Relaxed structures from a DFT study of an extra N atom in amorphous W2N

They can include metastable forms, forms that only their symmetry keeps from distorting, and reference structures, such as a clean host or a free molecule. Many lattices were held, and may come from another functional. Learned potentials proposed many of the starting structures, and made any amorphous part.

A cell of the glass with one added N atom (37 N and 72 W atoms), relaxed in r2SCAN:
109
Lattice="11.146 -0.1408 -0.1651 -0.1446 11.2553 0.0448 -0.1724 0.0462 11.4868" pbc="T T T"
W 3.704 1.152 -0.051
N 10.087 7.028 -0.085
N 1.112 5.633 0.189
W 6.999 8.382 0.217
W 6.727 1.2 0.339
W 0.966 7.529 0.469
W 3.822 4.031 0.702
W 10.15 9.003 0.715
W 6.487 5.852 0.941
W 4.187 7.623 0.858
W 8.467 3.724 1.323
N 3.301 5.845 1.31
W 5.394 10.325 1.298
W 9.508 0.684 1.428
N 3.322 10.996 1.399
W 8.911 6.651 1.583
N 0.944 9.255 1.719
N 0.497 0.938 1.834
W -0.024 2.932 1.957
W 5.922 3.233 1.952
N 7.066 9.65 2.037
W 1.609 5.159 2.194
W 2.844 9.402 2.48
W 4.615 1.062 2.624
N 4.148 7.758 2.915
W 8.859 9.441 2.936
W 4.449 5.758 2.962
W 6.315 7.926 3.004
W 7.325 0.537 3.125
W 10.06 4.973 3.193
W 0.247 7.745 3.195
W 0.304 10.607 3.161
N 1.458 3.239 3.321
W 7.133 5.171 3.521
W 8.791 2.639 3.65
N 5.336 4.068 3.86
N 0.813 5.857 3.926
W 3.21 3.496 4.049
W 8.737 7.118 4.285
N 0.757 0.911 4.448
N 3.16 9.998 4.396
N 4.091 1.688 4.466
N 5.802 8.961 4.71
W 6.149 2.371 4.75
W 4.983 10.733 4.773
W 10.021 0.195 4.891
W 2.563 6.157 4.912
N 10.038 3.853 5.037
W 0.419 2.76 5.146
W 1.733 8.77 5.098
W 7.611 9.839 5.187
W 10.389 8.869 5.499
W 2.136 0.023 5.582
W 10.972 5.921 5.587
W 6.306 7.215 5.726
W 8.273 4.583 5.848
W 5.156 4.838 5.834
N 3.021 7.702 6.106
W 8.278 1.599 6.234
W 3.915 2.08 6.538
N 3.912 11.189 6.57
W 2.268 4.31 6.698
W 8.687 7.24 6.88
W 6.04 0.158 7.114
N 9.722 5.417 7.185
N 5.333 8.391 7.163
N 0.718 3.112 7.278
W 6.373 2.987 7.396
W 4.14 6.768 7.501
W 0.677 10.189 7.519
W 1.539 7.262 7.558
N 10.039 8.715 7.56
W 8.68 10.294 7.591
W 10.513 1.654 7.719
W 6.716 5.579 8.122
W 8.792 3.67 8.345
W 0.273 5.033 8.391
N 2.164 9.302 8.385
W 3.257 0.069 8.458
W 4.192 4.19 8.545
N 10.531 11.066 8.457
W 6.541 8.332 8.604
N 6.943 10.438 8.647
W 2.101 2.349 8.932
N 8.135 6.931 8.905
W 7.707 1.196 9.127
N 0.318 7.051 9.228
W 5 1.849 9.34
W 9.749 8.07 9.48
W 3.59 8.589 9.454
N 0.135 2.286 9.835
W 2.232 6.221 9.849
N 10.067 4.438 9.883
W 5.421 10.53 9.957
N 2.063 0.345 10.14
W 5.224 6.216 10.15
W 9.603 10.783 10.21
W 6.656 3.754 10.318
N 3.641 4.902 10.356
W 8.545 5.597 10.47
W 9.416 2.543 10.711
N 8.479 9.114 10.765
N 2.404 8.032 10.944
N 8.352 0.667 11.099
N 2.333 2.759 11.135
W 0.687 3.889 11.1
N 4.799 9.128 11.207
W 0.63 0.992 11.34
N 5.104 2.68 11.373

A cell of the glass after its guest was taken out (36 N and 72 W atoms), relaxed in r2SCAN:
108
Lattice="11.146 -0.1408 -0.1651 -0.1446 11.2553 0.0448 -0.1724 0.0462 11.4868" pbc="T T T"
N 10.168 7.143 -0.095
W 3.693 1.152 -0.049
N 1.098 5.622 0.172
W 6.956 8.292 0.218
W 6.72 1.208 0.349
W 1.025 7.51 0.514
W 3.802 4.033 0.713
W 10.27 9.096 0.673
W 6.452 5.821 0.934
W 4.212 7.618 0.858
W 8.446 3.751 1.327
N 3.288 5.856 1.321
W 5.407 10.324 1.289
W 9.504 0.699 1.433
N 3.326 10.99 1.39
W 8.896 6.75 1.542
N 0.984 9.265 1.737
N 0.511 0.963 1.831
W -0.034 2.941 1.963
W 5.896 3.216 1.957
N 7.084 9.663 2.014
W 1.603 5.148 2.195
W 2.872 9.407 2.49
W 4.603 1.053 2.63
N 4.18 7.763 2.906
W 8.888 9.465 2.887
W 4.46 5.765 2.961
W 6.348 7.937 2.989
W 7.336 0.541 3.137
W 10.061 5.023 3.147
W 0.281 7.76 3.208
W 0.314 10.641 3.162
N 1.44 3.253 3.34
W 7.143 5.185 3.498
W 8.805 2.66 3.646
N 5.339 4.071 3.859
N 0.824 5.874 3.924
W 3.209 3.494 4.051
W 8.748 7.136 4.251
N 3.176 9.973 4.414
N 0.783 0.922 4.467
N 4.09 1.683 4.476
W 6.153 2.369 4.746
N 5.838 8.965 4.704
W 4.989 10.724 4.768
W 10.043 0.2 4.921
W 2.571 6.136 4.934
N 10.071 3.884 4.984
W 1.743 8.762 5.115
W 0.437 2.764 5.175
W 7.644 9.845 5.168
W 10.4 8.878 5.492
W 2.14 0.008 5.596
W 10.972 5.934 5.572
W 6.312 7.219 5.732
W 8.278 4.577 5.822
W 5.153 4.832 5.83
N 3.036 7.694 6.113
W 8.27 1.598 6.228
W 3.905 2.079 6.539
N 3.914 11.186 6.572
W 2.258 4.324 6.742
W 8.682 7.246 6.854
W 6.039 0.147 7.101
N 9.711 5.414 7.158
N 5.36 8.384 7.16
N 0.709 3.103 7.295
W 6.367 2.984 7.382
W 4.155 6.777 7.518
W 0.64 10.197 7.538
W 1.536 7.293 7.56
N 10.04 8.694 7.576
W 8.679 10.251 7.63
W 10.5 1.62 7.717
W 6.72 5.565 8.116
W 8.796 3.665 8.318
W 0.247 5.055 8.399
N 2.146 9.299 8.399
W 3.249 0.061 8.457
N 10.502 11.038 8.527
W 4.194 4.177 8.55
W 6.557 8.298 8.648
N 6.947 10.45 8.643
W 2.075 2.327 8.943
N 8.151 6.888 8.863
W 7.685 1.205 9.118
N 0.271 7.057 9.177
W 5.001 1.833 9.339
W 9.693 8.014 9.515
W 3.591 8.593 9.457
N 0.092 2.265 9.844
W 2.215 6.195 9.835
N 10.039 4.453 9.868
W 5.442 10.511 9.952
N 2.055 0.345 10.139
W 5.208 6.195 10.154
W 6.649 3.74 10.312
W 9.556 10.732 10.284
N 3.617 4.889 10.36
W 8.494 5.611 10.481
W 9.379 2.591 10.731
N 2.424 7.999 10.944
N 8.34 0.664 11.088
N 2.307 2.747 11.147
W 0.673 3.885 11.082
N 4.798 9.128 11.197
W 0.594 0.952 11.318
N 5.084 2.672 11.366

A cell of the glass after its guest was taken out (36 N and 72 W atoms), relaxed in r2SCAN:
108
Lattice="11.146 -0.1408 -0.1651 -0.1446 11.2553 0.0448 -0.1724 0.0462 11.4868" pbc="T T T"
N 10.178 7.108 -0.078
W 3.71 1.124 -0.034
N 1.138 5.624 0.145
W 6.698 1.227 0.371
W 7.098 8.396 0.445
W 1.076 7.506 0.48
W 3.804 4.089 0.698
W 4.285 7.709 0.719
W 10.26 9.065 0.673
W 6.478 5.79 0.956
W 8.46 3.702 1.337
N 3.337 5.943 1.308
W 5.339 10.361 1.323
W 9.499 0.7 1.459
N 3.318 11.072 1.522
W 8.918 6.703 1.567
N 0.975 9.268 1.712
N 0.492 0.963 1.85
W -0.01 2.945 1.97
W 5.868 3.257 1.957
N 7.055 9.732 2.062
W 1.637 5.182 2.185
W 2.858 9.384 2.439
W 4.616 1.139 2.671
N 4.236 7.86 2.802
W 4.489 5.86 2.942
W 8.895 9.469 2.913
W 6.381 7.938 2.972
W 7.332 0.547 3.177
W 10.092 4.975 3.163
W 0.282 7.753 3.199
W 0.292 10.626 3.17
N 1.475 3.257 3.322
W 7.167 5.191 3.491
W 8.814 2.655 3.691
N 5.339 4.122 3.844
N 0.822 5.867 3.932
W 3.247 3.538 4.013
W 8.764 7.123 4.27
N 3.176 10.029 4.363
N 0.76 0.929 4.451
N 4.109 1.72 4.515
N 5.846 8.994 4.67
W 6.162 2.419 4.761
W 4.997 10.747 4.795
W 2.564 6.115 4.917
W 10.034 0.205 4.951
N 10.052 3.889 5.039
W 0.44 2.779 5.131
W 1.756 8.794 5.081
W 7.646 9.838 5.213
W 10.397 8.862 5.512
W 2.137 0.043 5.58
W 10.929 5.918 5.585
W 6.301 7.227 5.72
W 5.154 4.841 5.819
W 8.251 4.577 5.851
N 3.009 7.703 6.075
W 8.23 1.56 6.259
W 3.907 2.099 6.553
N 3.891 11.199 6.597
W 2.258 4.342 6.763
W 8.641 7.271 6.893
N 5.305 8.398 7.037
W 6.011 0.092 7.18
N 9.662 5.439 7.191
N 0.7 3.118 7.289
W 6.364 2.967 7.402
W 4.103 6.761 7.477
W 1.473 7.291 7.486
W 0.588 10.253 7.514
N 10.021 8.699 7.595
W 10.494 1.636 7.726
W 8.636 10.235 7.674
W 6.724 5.592 8.166
W 8.773 3.659 8.333
W 0.205 5.026 8.394
N 2.063 9.328 8.361
W 3.196 0.107 8.484
W 4.227 4.197 8.535
W 6.424 8.342 8.536
N 10.473 11.057 8.55
N 6.897 10.407 8.779
W 2.075 2.355 8.969
N 8.093 6.981 8.97
W 7.643 1.149 9.153
N 0.282 7.067 9.156
W 3.511 8.604 9.339
W 4.995 1.826 9.352
W 9.753 7.982 9.52
W 2.186 6.133 9.749
N 0.096 2.264 9.857
N 10.053 4.42 9.896
W 5.3 10.407 10.12
N 2.031 0.352 10.179
W 5.197 6.226 10.155
W 6.654 3.721 10.321
N 3.657 4.907 10.344
W 9.54 10.726 10.315
W 8.535 5.57 10.497
N 5.449 8.288 10.515
W 9.371 2.533 10.719
N 2.482 7.985 10.873
N 8.299 0.613 11.137
N 2.341 2.779 11.149
W 0.669 3.869 11.11
W 0.569 0.947 11.336
N 5.061 2.675 11.367

A cell of the glass with one added N atom (37 N and 72 W atoms), relaxed in r2SCAN:
109
Lattice="11.2979 0.0015 0.185 0.0006 11.2636 0.0506 0.1836 0.0491 11.0177" pbc="T T T"
W 3.236 0.801 0.209
N 3.501 10.066 0.207
N 7.066 7.842 0.595
W 10.618 4.283 0.656
N 1.927 8.127 0.741
N 7.161 3.162 0.792
W 6.853 9.895 0.751
N 7.513 0.564 0.929
W 3.454 5.457 0.976
W 10.847 1.469 1.078
N 1.287 5.211 1.093
W 8.514 6.463 1.142
W 0.25 7.01 1.086
N 8.867 9.62 1.115
W 1.383 10.015 1.185
W 5.768 1.492 1.379
W 1.687 3.199 1.476
W 5.945 4.63 1.558
W 5.56 7.474 1.826
W 4.409 9.996 2.095
N 10.826 10.774 2.114
W 8.39 3.963 2.32
W 8.819 11.192 2.334
N 0.905 1.659 2.626
N 9.31 1.966 2.574
W 2.857 7.81 2.627
W 10.137 8.83 2.626
W 3.014 0.898 2.808
W 3.864 3.324 2.889
N 8.619 7.543 3.018
W 1.69 5.357 3.236
N 6.595 1.644 3.265
W 10.177 5.915 3.278
W 10.679 3.219 3.465
W 0.562 11.052 3.617
W 4.501 5.764 3.683
W 7.197 6.234 3.697
W 7.451 9.25 3.736
W 5.516 0.166 3.981
W 0.693 7.974 4.21
W 6.182 3.375 4.334
N 8.509 11.01 4.315
W 8.363 1.849 4.393
W 1.54 2.69 4.514
W 5.045 8.307 4.573
W 2.795 9.849 4.571
N 2.159 0.69 4.761
W 8.489 4.518 5.159
W 9.38 7.408 5.213
N 6.265 9.936 5.242
W 0.177 5.157 5.436
N 0.76 9.795 5.383
W 9.923 9.978 5.361
W 3.88 1.604 5.548
W 3.339 4.299 5.488
W 2.812 6.95 5.459
N 7.604 6.599 6.003
W 10.486 2.576 6.135
W 5.696 5.87 6.177
N 6.841 3.939 6.306
W 0.769 0.471 6.408
N 8.599 1.544 6.351
W 4.651 10.449 6.474
W 7.149 8.562 6.55
N 9.734 4.291 6.878
N 8.611 9.977 6.983
W 1.952 9.251 7.115
N 5.122 1.202 7.196
W 5.207 3.352 7.295
W 1.683 3.306 7.449
W 0.732 6.609 7.544
N 2.693 7.36 7.484
W 9.615 0.351 7.628
W 9.071 6.075 7.569
W 4.667 7.898 7.658
W 8.175 2.9 7.849
W 10.011 8.586 7.904
N 5.893 9.591 7.861
W 3.353 5.457 7.989
N 1.328 1.308 8.145
W 3.311 0.845 8.196
N 7.464 5.849 8.708
W 10.56 3.936 8.812
N 2.421 10.102 8.872
W 7.659 10.052 8.878
N 8.122 1.198 9.016
N 6.607 3.535 9.019
W 6.016 1.496 9.127
N 9.834 10.287 9.238
W 5.603 5.527 9.287
W 4.541 10.137 9.312
W 0.495 10.784 9.269
N 5.598 7.494 9.531
W 7.74 7.623 9.686
W 1.312 8.351 9.741
W 3.708 3.303 9.794
W 1.329 2.3 9.925
W 10.418 6.446 9.928
W 1.576 5.161 9.956
N 3.117 6.456 10.044
N 6.234 10.852 10.136
W 8.083 4.612 10.317
N 10.572 2.585 10.391
W 8.645 2.045 10.743
W 10.097 8.928 10.696
N 4.963 2.05 10.785
W 4.011 8.06 10.809
N 1.294 0.455 10.906
N 4.96 4.559 10.874

A cell of the glass after its guest was taken out (36 N and 72 W atoms), relaxed in r2SCAN:
108
Lattice="11.2979 0.0015 0.185 0.0006 11.2636 0.0506 0.1836 0.0491 11.0177" pbc="T T T"
W 2.947 0.742 0.16
N 3.528 10.045 0.216
W 10.615 4.257 0.642
N 7.104 7.843 0.591
N 1.958 8.052 0.732
W 11.306 1.2 0.849
N 7.123 3.158 0.824
W 6.896 9.903 0.765
N 7.549 0.548 0.981
W 3.43 5.423 0.969
N 1.267 5.169 1.109
W 8.54 6.459 1.137
W 0.243 6.989 1.086
N 8.914 9.658 1.137
W 5.738 1.413 1.339
W 1.521 9.953 1.276
W 1.653 3.137 1.42
W 5.915 4.629 1.577
W 5.583 7.497 1.822
N 10.967 10.721 2.045
W 4.416 10.004 2.098
W 8.363 3.978 2.34
W 9.005 11.254 2.354
N 9.256 2.054 2.549
W 2.862 7.776 2.633
W 10.158 8.82 2.632
N 0.809 1.7 2.671
W 2.984 0.924 2.773
W 3.874 3.317 2.881
N 8.621 7.55 3.016
N 6.496 1.693 3.212
W 1.671 5.314 3.254
W 10.167 5.928 3.294
W 10.625 3.204 3.514
W 0.523 11.096 3.629
W 4.491 5.786 3.667
W 7.181 6.252 3.69
W 7.425 9.267 3.705
W 5.537 0.164 3.99
W 0.686 7.967 4.203
N 8.399 11.026 4.292
W 8.272 1.817 4.378
W 6.157 3.389 4.36
W 1.543 2.667 4.486
W 2.795 9.834 4.534
W 5.048 8.319 4.578
N 2.182 0.658 4.72
W 8.462 4.564 5.174
W 9.365 7.443 5.2
N 6.27 9.913 5.254
W 9.88 10.01 5.301
N 0.759 9.783 5.359
W 3.346 4.287 5.463
W 0.171 5.17 5.454
W 2.816 6.945 5.459
W 3.878 1.582 5.553
N 7.619 6.589 6.048
W 10.451 2.606 6.09
W 5.69 5.871 6.171
N 6.842 3.936 6.329
W 0.72 0.449 6.362
N 8.588 1.575 6.368
W 4.646 10.444 6.476
W 7.157 8.561 6.574
N 9.687 4.308 6.909
N 8.63 9.995 6.981
W 1.94 9.216 7.071
N 5.102 1.202 7.226
W 5.212 3.346 7.308
W 1.697 3.36 7.381
N 2.71 7.347 7.487
W 9.644 0.363 7.595
W 9.096 6.134 7.586
W 0.731 6.611 7.552
W 4.687 7.896 7.671
W 8.168 2.917 7.873
W 10.068 8.662 7.897
N 5.911 9.624 7.865
N 1.295 1.3 8.048
W 3.372 5.441 7.99
W 3.268 0.828 8.199
W 10.509 3.959 8.835
N 7.49 5.852 8.756
N 2.423 10.076 8.829
W 7.666 10.086 8.874
N 6.595 3.546 9.04
N 8.131 1.263 9.074
W 5.985 1.504 9.191
N 9.91 10.372 9.233
W 5.607 5.526 9.311
W 4.536 10.121 9.306
W 0.604 10.87 9.345
N 5.621 7.503 9.525
W 1.211 2.372 9.728
W 7.792 7.664 9.677
W 3.669 3.274 9.831
W 1.352 8.361 9.782
W 1.564 5.175 9.961
N 3.14 6.433 10.03
W 10.433 6.5 9.952
N 6.236 10.839 10.155
W 8.081 4.609 10.347
N 10.529 2.537 10.537
W 10.125 9.021 10.688
N 4.862 1.959 10.817
W 4.043 8.037 10.817
W 8.619 2.008 10.855
N 4.94 4.52 10.882

A cell of the glass with one added N atom (37 N and 72 W atoms), relaxed in r2SCAN:
109
Lattice="11.3429 0.0958 0.1849 0.0939 11.2047 -0.1757 0.1806 -0.1729 11.2109" pbc="T T T"
W 7.54 10.964 -0.04
N 9.059 7.521 0.1
W 5.368 9.24 0.172
W 10.538 6.119 0.303
W 7.601 6.104 0.433
W 10.318 3.039 0.546
W 0.791 8.784 0.492
W 11.074 0.314 0.56
W 1.779 1.995 0.625
W 2.131 6.337 0.624
W 3.623 3.943 0.81
W 4.966 6.522 0.873
N 10.419 9.628 1.085
W 4.802 1.095 1.289
N 7.277 9.378 1.305
N 3.988 10.458 1.536
N 8.909 0.41 1.559
W 7.618 1.977 1.672
W 0.966 4.336 1.869
W 8.869 8.265 1.913
W 3.317 8.5 1.947
N 1.53 7.78 2.086
W 9.207 5.06 2.301
W 2.093 11.121 2.293
N 9.354 2.929 2.35
W 6.145 4.483 2.621
W 11.237 6.918 2.839
W 6.391 8.151 2.775
W 10.48 10.578 2.815
W 7.576 10.791 2.782
N 5.239 6.351 2.91
W 3.082 2.59 3.039
W 11.374 2.248 3.073
W 3.329 5.436 3.06
N 10.096 8.461 3.512
N 1.225 5.624 3.584
N 0.74 10.137 3.591
W 4.683 10.274 3.582
W 5.67 1.698 3.696
N 7.8 5.22 3.787
N 1.73 1.341 3.938
W 8.217 3.157 4.115
N 9.093 10.955 4.214
N 6.363 11.188 4.305
W 8.893 6.91 4.37
N 6.216 3.481 4.461
N 2.763 4.03 4.499
W 4.167 7.446 4.54
W 10.913 4.909 4.644
N 5.668 8.774 4.67
W 2.111 9.483 4.671
N 10.401 2.948 4.758
N 2.341 7.626 5.243
W 3.111 0.541 5.325
W 1.113 2.86 5.332
W 9.024 9.315 5.411
W 9.851 1.186 5.543
W 4.453 3.666 5.455
W 6.754 5.176 5.529
W 2.181 5.641 5.682
N 8.078 2.052 5.786
N 10.03 7.561 5.885
W 6.638 7.725 6.103
N 0.267 1.336 6.343
N 3.014 2.404 6.313
W 5.791 10.549 6.254
N 9.94 5.083 6.428
N 7.799 10.463 6.468
N 10.462 10.328 6.707
W 8.603 3.62 6.938
W 1.1 10.826 6.888
W 4.59 6.079 7.002
W 4.706 1.597 7.188
N 1.009 6.685 7.223
W 2.523 8.128 7.248
W 8.833 6.635 7.328
W 11.049 8.441 7.285
W 0.201 4.717 7.374
W 7.675 1.073 7.554
W 2.923 3.719 7.851
W 3.428 10.727 8.045
W 10.53 2.181 8.07
W 6.109 3.742 8.203
N 7.811 5.018 8.181
W 7.756 9.374 8.158
N 0.977 3.087 8.404
W 5.174 8.809 8.426
W 10.048 10.836 8.779
N 4.612 6.895 8.885
W 6.656 6.455 8.978
W 1.121 6.816 9.299
W 1.152 9.582 9.29
W 5.875 0.493 9.441
W 1.284 1.206 9.379
W 9.783 7.89 9.471
W 4.079 5.137 9.713
N 6.448 9.789 9.698
W 3.794 2.136 9.777
W 8.847 4.528 9.788
W 8.323 1.96 9.938
N 8.932 9.648 9.948
N 10.325 1.398 10.136
W 1.407 4.128 10.176
W 3.359 7.958 10.2
N 10.748 4.277 10.357
N 6.504 7.308 10.815
W 3.067 10.646 10.821
W 6.191 3.593 10.995
N 6.56 1.514 11.216
